Relaxed surfaces of BaTi5O11 (P21/c)

Miller indices refer to the conventional cell with roughly a = 7.5 Å, b = 14.0 Å, c = 9.9 Å, beta = 130.2°. A slab's termination, or an adsorbate's site, needn't be the most stable one. Unless it was free, the lattice is the bulk crystal's, which may come from another functional.

A (011) slab (8 Ba, 88 O and 40 Ti atoms), relaxed in r2SCAN:
136
Lattice="7.5448 0 0 1.1195 16.002 0 0 0 29.3689" pbc="T T F"
O 0.596 7.103 7.824
O 0.491 4.127 7.868
O 6.737 11.902 8.062
O 5.281 4.73 8.225
Ti 7.025 5.597 8.277
O 4.026 12.619 8.942
O 2.877 15.125 8.949
O 1.981 1.983 9.021
O 5.704 7.015 9.026
O 4.798 9.915 9.01
Ti 1.466 8.062 9.082
Ti 4.195 5.71 9.303
Ti 5.653 11.613 9.309
Ba 1.298 12.684 9.281
Ti 1.159 3.567 9.457
Ti 0.867 0.561 9.614
O 2.768 4.575 9.591
O 3.078 7.392 9.573
O 1.951 9.813 9.564
O 7.809 15.678 9.695
Ti 4.239 14.156 9.86
O 7.559 5.385 10.014
O 7.264 2.344 10.116
O 6.026 13.49 10.3
Ba 4.424 2.458 10.389
Ti 3.875 9.334 10.364
O 7.953 8.008 10.584
O 7.024 10.895 10.589
O 5.036 15.83 10.613
Ti 6.347 6.913 10.732
O 4.954 5.48 10.964
Ti 6.832 15.092 11.094
O 1.293 0.556 11.36
O 5.214 8.294 11.368
Ti 0.735 9.922 11.371
O 4.235 10.828 11.428
O 3.334 13.872 11.421
O 1.619 3.209 11.734
Ti 7.552 2.134 11.999
O 2.499 9 12.034
O 8.081 13.953 11.951
O 1.626 11.442 12.067
O 6.101 0.801 12.199
Ba 1.944 6.219 12.356
Ti 3.904 15.649 12.36
O 6.512 3.566 12.602
O 6.7 6.536 12.606
Ti 3.162 10.474 12.934
Ti 2.024 13.412 12.915
O 5.581 14.921 12.941
O 3.771 4.106 12.986
O 7.363 9.336 12.978
O 3.383 1.3 13.065
Ti 5.351 5.121 13.074
Ti 5.545 8.048 13.313
Ba 6.199 12.242 13.305
Ti 2.443 2.93 13.446
O 4.354 6.725 13.494
O 2.762 14.977 13.617
O 0.682 1.919 13.793
O 3.435 12.241 13.806
Ti 5.229 0.403 13.929
O 4.634 9.643 13.925
O 1.246 4.346 14.308
O 1.085 12.905 14.475
Ti 7.05 3.3 14.641
O 1.528 7.562 14.617
O 1.945 10.291 14.59
Ti 8.04 9.109 14.728
O 5.599 2.118 14.779
O 6.016 4.847 14.752
O 7.579 15.506 14.894
O 6.299 8.063 15.061
O 2.911 2.765 15.444
Ti 2.315 12.006 15.44
O 4.109 0.167 15.563
O 6.863 10.49 15.576
O 5.902 13.433 15.752
O 3.191 5.684 15.875
Ti 5.102 9.478 15.923
Ba 1.346 0.167 16.064
Ti 2 4.36 16.056
Ti 2.194 7.288 16.295
O 4.162 11.108 16.304
Ti 4.383 1.935 16.435
O 7.727 3.072 16.391
O 3.773 8.303 16.383
O 3.083 13.49 16.427
Ti 6.64 14.998 16.454
O 0.845 5.872 16.763
O 1.033 8.842 16.767
Ba 5.601 6.19 17.013
Ti 4.76 12.762 17.009
O 1.443 11.607 17.17
O 5.919 0.966 17.302
O 5.046 3.409 17.335
Ti 7.538 10.274 17.37
O 8.128 14.458 17.418
O 5.926 9.2 17.635
O 3.31 1.581 17.941
O 5.33 14.538 17.948
Ti 6.81 2.487 17.998
O 2.331 4.115 18.001
O 6.251 11.852 18.009
Ti 1.833 13.319 18.274
O 2.59 6.929 18.405
Ti 1.197 5.496 18.637
O 0.521 1.514 18.78
O 7.137 4.401 18.785
O 3.628 12.581 18.756
Ti 3.67 3.075 19.005
Ba 3.121 9.95 18.98
O 2.638 14.921 19.069
O 7.825 10.064 19.253
O 7.53 7.024 19.355
Ti 4.425 14.255 19.509
O 8.4 12.733 19.674
O 5.594 2.596 19.805
O 4.467 5.016 19.796
O 4.777 7.833 19.778
Ti 6.678 11.847 19.755
Ti 6.386 8.841 19.912
Ti 1.891 0.795 20.06
Ti 3.35 6.699 20.066
Ba 7.366 15.727 20.088
Ti 6.079 4.347 20.286
O 1.841 5.393 20.343
O 5.564 10.426 20.348
O 2.746 2.494 20.359
O 5.787 13.286 20.42
O 4.639 15.792 20.427
Ti 0.52 6.811 21.092
O 2.264 7.679 21.144
O 0.808 0.507 21.307
O 6.949 5.306 21.545
O 7.053 8.281 21.501

A (011) slab (8 Ba, 88 O and 40 Ti atoms), relaxed in r2SCAN:
136
Lattice="7.5448 0 0 1.1195 16.002 0 0 0 29.5817" pbc="T T F"
O 1.163 9.545 7.64
O 0.527 6.835 7.871
O 0.386 3.986 8.059
O 5.147 4.682 8.408
Ti 6.948 5.481 8.424
Ba 1.532 11.892 8.558
Ti 1.316 8.246 8.732
O 2.802 15.096 8.981
O 5.678 7 9.115
O 4.038 12.515 9.093
O 1.952 1.949 9.187
O 4.807 9.956 9.244
Ti 4.116 5.764 9.437
O 3.071 7.539 9.466
Ti 1.131 3.534 9.643
Ti 0.784 0.538 9.729
O 2.677 4.621 9.748
O 7.717 15.675 9.796
Ti 4.102 14.173 9.933
O 2.121 9.939 9.981
O 7.21 2.28 10.234
O 7.476 5.359 10.189
Ti 5.303 11.482 10.15
Ba 4.41 2.454 10.401
Ti 3.758 9.073 10.42
O 5.923 13.43 10.442
O 7.872 8.172 10.475
O 7.141 10.975 10.49
O 4.962 15.774 10.676
Ti 6.425 6.991 10.769
O 4.848 5.558 11.1
Ti 6.776 15.008 11.171
Ti 0.812 9.95 11.415
O 1.209 0.509 11.464
O 5.195 8.304 11.501
O 3.257 13.856 11.49
O 4.398 10.956 11.596
O 1.55 3.188 11.834
Ti 7.45 2.088 12.125
O 8.001 13.947 12.138
O 2.606 8.975 12.179
O 6.025 0.784 12.29
O 1.66 11.432 12.252
Ba 1.92 6.228 12.45
Ti 3.845 15.629 12.443
O 6.444 3.553 12.678
O 6.704 6.555 12.674
Ti 1.972 13.338 12.951
O 5.521 14.9 13.033
O 3.719 4.115 13.094
Ti 5.314 5.12 13.109
O 7.457 9.319 13.059
O 3.301 1.283 13.153
Ti 3.177 10.444 13.186
Ti 5.565 8.019 13.399
Ti 2.384 2.932 13.514
O 4.36 6.734 13.617
Ba 6.228 12.276 13.608
O 2.739 14.924 13.683
O 0.613 1.916 13.903
O 3.48 12.23 13.935
Ti 5.164 0.36 14.016
O 4.701 9.66 14.044
O 1.192 4.342 14.411
O 1.125 12.895 14.609
O 2.029 10.275 14.714
Ti 7.035 3.347 14.764
O 5.991 4.864 14.819
O 1.554 7.545 14.763
Ti 8.054 9.061 14.818
O 5.516 2.134 14.868
O 7.54 15.515 14.973
O 6.353 8.067 15.171
O 2.844 2.749 15.538
O 4.065 0.178 15.647
Ti 2.381 12.049 15.566
O 6.932 10.493 15.679
O 5.926 13.487 15.898
Ba 1.317 0.133 15.973
O 3.185 5.675 15.964
Ti 5.161 9.477 16.067
Ti 1.979 4.39 16.183
Ti 4.368 1.964 16.395
O 4.243 11.126 16.429
O 7.633 3.09 16.523
Ti 2.231 7.288 16.473
O 3.826 8.294 16.488
O 3.144 13.511 16.549
Ti 6.692 15.072 16.631
O 0.841 5.854 16.908
O 1.101 8.855 16.903
Ba 5.625 6.18 17.132
Ti 4.819 12.782 17.139
O 5.885 0.977 17.33
O 1.52 11.625 17.291
O 4.939 3.434 17.403
O 8.208 14.464 17.443
Ti 7.64 10.321 17.457
O 5.994 9.221 17.748
O 3.147 1.453 17.986
O 2.35 4.105 18.08
O 6.335 11.899 18.117
O 5.407 14.555 18.092
Ti 6.733 2.458 18.167
Ti 1.889 13.403 18.411
O 2.697 6.851 18.482
Ti 1.12 5.418 18.813
O 3.702 12.636 18.905
O 0.404 1.434 19.092
O 7.218 4.237 19.107
O 2.741 14.981 19.14
Ti 3.786 3.336 19.162
Ba 3.135 9.955 19.18
O 7.879 10.129 19.347
Ti 2.242 0.926 19.432
O 7.613 7.049 19.393
O 5.424 2.47 19.601
Ti 4.563 14.238 19.648
O 4.868 7.788 19.834
O 0.947 12.736 19.786
Ti 6.414 8.875 19.939
Ti 6.761 11.871 19.853
O 4.474 4.87 20.115
Ti 3.429 6.645 20.144
O 2.738 2.453 20.338
O 5.592 10.46 20.394
O 1.866 5.409 20.466
O 4.626 15.896 20.489
O 5.863 13.315 20.6
Ti 6.229 4.163 20.849
Ba 6.012 0.517 21.024
Ti 0.596 6.927 21.158
O 2.398 7.727 21.173
O 7.159 8.423 21.522
O 7.018 5.574 21.71
O 6.382 2.864 21.941

A (001) slab (8 Ba, 88 O and 40 Ti atoms), relaxed in r2SCAN:
136
Lattice="7.5448 0 0 0 14.0913 0 0 0 32.8633" pbc="T T F"
O 6.261 3.482 8.004
O 1.629 5.414 8.404
Ti 7.523 4.664 8.644
O 3.54 3.378 8.956
Ti 5.259 2.623 9.291
O 4.678 12.97 9.378
O 6.368 1.097 9.513
O 6.622 5.767 9.735
Ti 2.634 4.636 9.817
O 0.711 3.651 9.964
O 1.86 12.476 10.049
O 3.753 6.092 10.098
Ti 3.655 11.872 10.403
O 4.825 10.408 10.486
O 4.056 1.339 10.586
Ti 5.458 14.041 10.616
Ba 1.837 8.045 10.74
O 6.576 8.261 10.779
Ba 1.248 1.18 10.94
O 5.654 3.442 10.85
Ti 5.304 6.829 10.9
O 6.955 13.088 11.266
Ti 7.145 4.631 11.44
O 1.22 5.605 11.537
Ti 0.846 11.969 11.515
O 2.936 3.659 11.69
O 2.435 10.691 11.694
O 4.328 8.105 11.809
Ti 5.607 9.459 11.801
O 4.183 12.747 11.896
Ti 4.328 2.352 12.173
O 5.962 5.796 12.237
O 5.924 1.268 12.449
O 7.375 10.474 12.388
O 0.206 3.525 12.782
O 1.612 12.928 12.835
Ti 2.072 4.727 13.04
O 1.515 8.202 13.24
Ti 3.168 11.484 13.222
O 3.251 1.36 13.33
O 3.2 6.026 13.476
O 4.693 10.468 13.5
O 4.989 3.36 13.679
O 6.308 8.507 13.782
Ti 6.748 2.267 13.876
Ti 0.374 9.474 13.949
O 0.527 1.024 13.973
Ba 6.226 12.965 14.344
O 0.849 5.749 14.413
O 1.962 10.679 14.443
Ti 2.119 0.144 14.477
O 2.363 3.657 14.649
Ti 2.171 7.205 14.649
O 3.476 12.778 14.662
Ba 5.558 5.87 14.851
Ti 3.817 2.502 15.076
O 3.779 8.092 15.119
Ti 5.127 9.314 15.102
O 5.565 1.456 15.263
O 6.876 10.419 15.365
O 7.209 3.413 15.531
O 1.147 13.045 15.618
O 1.049 8.409 15.718
O 2.796 1.166 15.846
Ti 1.159 4.644 15.956
Ti 2.347 11.777 16.019
O 2.675 5.823 16.303
O 4.223 10.613 16.315
O 4.442 3.478 16.548
O 5.989 8.269 16.561
Ti 6.317 2.315 16.844
Ti 7.505 9.448 16.908
O 5.868 12.925 17.017
O 0.07 5.682 17.145
O 7.517 1.047 17.246
O 1.455 10.678 17.333
O 1.789 3.672 17.499
O 3.099 12.635 17.6
O 4.886 5.999 17.745
Ti 3.538 4.777 17.762
Ti 4.847 11.589 17.787
Ba 3.106 8.221 18.012
O 5.188 1.314 18.201
Ti 6.493 6.886 18.215
O 6.301 10.434 18.214
O 6.703 3.413 18.421
O 0.27 8.343 18.45
Ti 6.545 13.948 18.386
Ba 2.438 1.127 18.519
Ti 0.745 4.617 18.914
O 0.593 13.067 18.89
Ti 1.917 11.825 18.988
O 2.357 5.584 19.082
O 3.675 10.731 19.184
O 3.972 3.624 19.363
O 5.464 8.065 19.387
O 5.414 12.731 19.533
Ti 5.496 2.608 19.641
O 7.149 5.889 19.623
Ti 6.592 9.364 19.823
O 7.052 1.164 20.028
O 0.913 10.567 20.081
O 2.74 12.823 20.414
O 1.289 3.617 20.475
O 2.702 8.295 20.626
Ti 4.336 11.739 20.69
O 4.482 1.345 20.967
Ti 3.057 4.632 21.063
O 4.336 5.987 21.054
O 6.229 3.4 21.169
O 5.729 10.432 21.174
Ti 0.273 2.123 21.348
O 7.444 8.486 21.327
Ti 1.519 9.46 21.423
O 1.71 1.003 21.597
Ba 7.416 12.911 21.924
Ti 3.36 7.263 21.963
O 3.01 10.65 22.013
O 2.089 5.83 22.085
Ba 6.827 6.046 22.124
Ti 3.207 0.05 22.248
O 4.608 12.753 22.277
O 3.839 3.683 22.378
Ti 5.01 2.219 22.46
O 6.804 1.615 22.814
O 4.911 8 22.765
O 0.409 10.44 22.899
Ti 6.03 9.455 23.046
O 2.043 8.325 23.128
O 2.296 12.994 23.35
O 3.986 1.121 23.485
Ti 3.405 11.468 23.572
O 5.124 10.713 23.908
Ti 1.141 9.427 24.219
O 7.036 8.678 24.46
O 2.403 10.609 24.86

A (11-1) slab (8 Ba, 88 O and 40 Ti atoms), relaxed in r2SCAN:
136
Lattice="7.665 0 0 -1.1019 15.946 0 0 0 29.0449" pbc="T T F"
O 4.476 7.521 7.982
O 5.556 10.093 8.005
O 5.179 4.363 8.26
O 3.582 12.249 8.431
Ti 5.906 8.386 8.743
Ba 4.732 1.956 8.823
O 2.81 9.672 8.817
O 4.767 15.11 8.788
O 1.75 6.901 8.889
O 2.259 1.319 9.05
O 2.193 3.994 9.163
Ti 3.206 7.88 9.25
Ti 4.338 10.657 9.188
O -0.007 8.894 9.319
Ti 3.65 13.803 9.264
O 1.998 14.56 9.439
O 6.595 6.622 9.511
Ba 0.705 11.262 9.606
Ti 5.583 5.025 9.745
Ti 1.035 2.731 9.764
O 0 0.934 9.883
O 7.127 3.727 10.011
Ti 0.675 15.765 9.952
O 4.854 8.874 10.142
Ti 0.541 7.373 10.204
O 3.954 6.149 10.308
O 5.714 11.577 10.312
O -0.579 14.376 10.467
Ti 5.553 15.519 10.548
Ti 2.784 4.805 10.713
O 4.376 3.668 10.826
O 2.189 8.237 11.13
O 4.236 13.841 11.064
O 5.033 0.459 11.16
O 1.114 5.608 11.222
O 3.265 11.346 11.229
O 1.543 3.044 11.451
O 2.286 0 11.695
Ti 5.001 11.868 11.922
Ti 2.826 14.924 11.948
Ti -0.016 4.333 11.956
O 6.062 5.186 12.024
O -0.197 7.899 11.954
O 0.687 10.6 12.221
O 1.58 13.434 12.205
O 6.074 15.69 12.42
O 6.582 2.638 12.512
Ti -0.163 14.318 12.543
Ba 4.905 7.629 12.6
Ti 4.825 3.776 12.75
Ti 1.243 8.62 12.697
O 3.285 4.887 12.847
Ti 2.271 11.631 12.842
O 6.463 12.87 12.809
Ti 5.705 1.09 13.044
O 5.506 10.369 12.969
O 4.176 2.109 13.184
O 3.471 15.346 13.472
O 2.831 9.887 13.584
O 3.831 12.265 13.618
Ba 1.533 1.801 13.838
O 0.582 4.555 13.752
O 1.944 7.198 13.809
Ti -0.404 10.805 13.846
O 0.174 14.921 14.248
O 0.137 9.241 14.333
Ti 2.288 5.533 14.375
O 1.105 11.82 14.476
O 5.458 4.126 14.569
O 6.426 6.705 14.712
Ti 4.275 10.413 14.67
O 6.389 1.025 14.796
Ti 6.967 5.141 15.199
O 4.62 8.748 15.235
Ba 5.03 14.145 15.207
O 5.981 11.391 15.293
O 2.732 3.681 15.427
O 3.732 6.059 15.461
O 3.092 0.6 15.573
O 2.387 13.837 15.861
Ti 0.858 14.856 16.001
O 1.057 5.577 16.076
O 0.1 3.076 16.236
Ti 4.292 4.315 16.203
O 3.278 11.059 16.198
Ti 5.32 7.326 16.348
Ti 1.739 12.17 16.295
Ba 1.658 8.317 16.445
Ti 6.726 1.628 16.502
O -0.019 13.308 16.533
O 0.49 0.256 16.625
O 4.983 2.512 16.84
O 5.876 5.346 16.824
O 0.501 10.76 17.021
Ti 3.737 1.022 17.097
Ti 1.562 4.078 17.123
O 6.76 8.047 17.091
Ti 6.579 11.613 17.089
O 5.379 0 17.35
O 5.02 12.902 17.594
O 3.298 4.6 17.816
O 5.449 10.338 17.823
O 4.374 7.709 17.915
O 1.53 15.487 17.885
O 2.327 2.105 17.981
O 2.187 12.278 18.219
Ti 3.779 11.141 18.331
Ti 1.011 0.427 18.497
O 7.142 1.57 18.578
O 0.849 4.369 18.733
O 2.609 9.797 18.737
Ti 6.022 8.573 18.841
O 1.709 7.072 18.903
O -0.564 12.219 19.034
Ti 5.888 0.181 19.093
O 6.563 15.012 19.162
Ti 0.98 10.921 19.3
Ti 5.528 13.215 19.281
Ba 5.858 4.684 19.438
O -0.032 9.324 19.534
O 4.565 1.386 19.606
O 6.57 7.052 19.726
Ti 2.913 2.143 19.781
Ti 3.357 8.066 19.795
Ti 2.225 5.289 19.857
O 4.37 11.952 19.882
O 4.304 14.627 19.995
O 3.753 6.274 20.228
O 4.813 9.045 20.156
Ba 1.831 13.99 20.222
O 1.796 0.836 20.257
Ti 0.658 7.56 20.302
O 2.982 3.697 20.614
O 1.384 11.583 20.785
O 1.007 5.853 21.04
O 2.087 8.425 21.063

A (12-1) slab (8 Ba, 88 O and 40 Ti atoms), relaxed in r2SCAN:
136
Lattice="7.665 0 0 -2.2038 20.5281 0 0 0 25.9382" pbc="T T F"
O -1.447 13.623 7.94
O 3.445 0.396 8.049
O 2.273 2.948 8.278
Ba 4.774 3.614 8.277
O 5.097 6.168 8.395
O -0.58 10.23 8.549
O 2.442 17.059 8.524
Ti 1.942 1.152 8.582
O -0.092 2.242 8.701
O -1.525 20.209 8.71
Ba 3.788 13.204 8.768
Ti -0.236 13.966 9.046
O 2.035 5.445 9.103
O 4.274 9.32 9.138
O 0.983 12.525 9.128
O -0.326 15.987 9.105
O 3.508 19.518 9.17
Ti 0.947 3.98 9.25
Ti 6.831 0.662 9.35
Ti 0.86 10.658 9.574
Ti 3.842 17.576 9.573
O 5.156 1.467 9.849
O 7.009 4.926 9.811
O 1.503 8.823 9.753
O 4.497 15.739 9.814
Ti 1.888 20.299 9.81
Ti 5.835 9.932 9.862
Ti 1.196 16.743 9.854
Ti 5.478 6.367 10.009
O 0.676 18.745 9.956
O 5.269 11.684 10.166
O 1.873 15.027 10.245
O 2.359 0.755 10.327
O 6.473 7.979 10.364
O 5.619 18.006 10.381
Ti -0.933 19.473 10.548
O 4.277 4.667 10.587
Ti 3.162 9.167 10.587
O 2.627 10.997 10.648
O -1.056 14.148 10.715
Ti 2.661 5.685 10.813
O 3.747 7.176 10.798
Ti -1.486 15.911 10.8
O 7.323 0.47 11.038
O 1.425 3.836 10.978
O -0.126 10.351 11.047
O 2.846 17.351 11.027
Ti 0.417 8.275 11.395
O 3.645 13.469 11.432
O 0.966 6.421 11.478
Ti 3.305 15.195 11.472
O 0.123 16.549 11.628
O 2.403 20.318 11.624
O 4.682 9.75 11.694
Ti -0.214 4.849 11.773
Ti 4.339 11.625 11.828
Ti 5.465 1.401 11.906
O 6.428 3.206 11.876
O 5.947 5.761 12.179
O 4.028 2.447 12.323
O 2.058 8.821 12.349
O 4.995 15.949 12.344
Ba 0.726 12.677 12.397
O -0.772 19.56 12.381
Ti 4.743 4.14 12.468
Ba 1.449 1.804 12.803
O 3.166 5.187 12.85
O 5.793 12.118 12.877
O -0.332 8.41 13.061
O 2.295 15.341 13.089
Ba 4.012 18.724 13.135
Ba 4.736 7.851 13.541
Ti 0.719 16.388 13.47
O 6.233 0.968 13.558
O 0.466 4.579 13.594
O 3.404 11.707 13.59
O 1.433 18.081 13.615
O -0.485 14.767 13.759
Ti -0.004 19.128 14.032
Ti 1.122 8.903 14.11
O -0.967 17.322 14.063
O 0.779 10.778 14.244
Ti 5.675 15.679 14.165
O 3.058 0.21 14.314
O 5.338 3.979 14.31
Ti 2.156 5.333 14.466
O 1.816 7.059 14.506
Ti 5.045 12.253 14.543
O 4.495 14.107 14.46
O 2.615 3.177 14.911
O 5.587 10.177 14.891
O -1.862 20.058 14.9
O 4.036 16.692 14.96
Ti 6.947 4.618 15.138
O 1.714 13.352 15.14
Ti 2.8 14.844 15.125
O 6.517 6.38 15.224
O 2.834 9.531 15.29
Ti 6.394 1.055 15.391
Ti 2.299 11.361 15.351
O 1.184 15.861 15.351
O -0.158 2.522 15.557
O -1.012 12.549 15.575
O 3.103 19.773 15.611
O 3.588 5.502 15.693
O 0.192 8.844 15.772
Ti -0.017 14.161 15.929
O 4.785 1.783 15.982
Ti 3.573 0.229 16.128
Ti 4.266 3.786 16.084
O 0.964 4.789 16.124
Ti -0.374 10.596 16.076
O -1.548 15.602 16.127
O 0.305 19.061 16.089
O 3.958 11.705 16.185
Ti 1.619 2.952 16.366
Ti 4.601 9.87 16.364
Ti -1.37 19.867 16.588
Ti 4.514 16.548 16.688
O 1.953 1.01 16.768
O 5.787 4.541 16.833
O 4.478 8.003 16.81
O 1.187 11.208 16.8
O 3.426 15.083 16.835
Ti 5.697 6.562 16.893
O 6.986 0.32 17.229
Ba 1.674 7.325 17.17
O 5.553 18.287 17.238
O 3.02 3.469 17.415
O 6.041 10.298 17.389
Ti 3.519 19.376 17.357
O 0.364 14.36 17.543
Ba 0.687 16.915 17.661
O 3.189 17.581 17.66
O 2.016 20.132 17.889
O 6.908 6.905 17.998
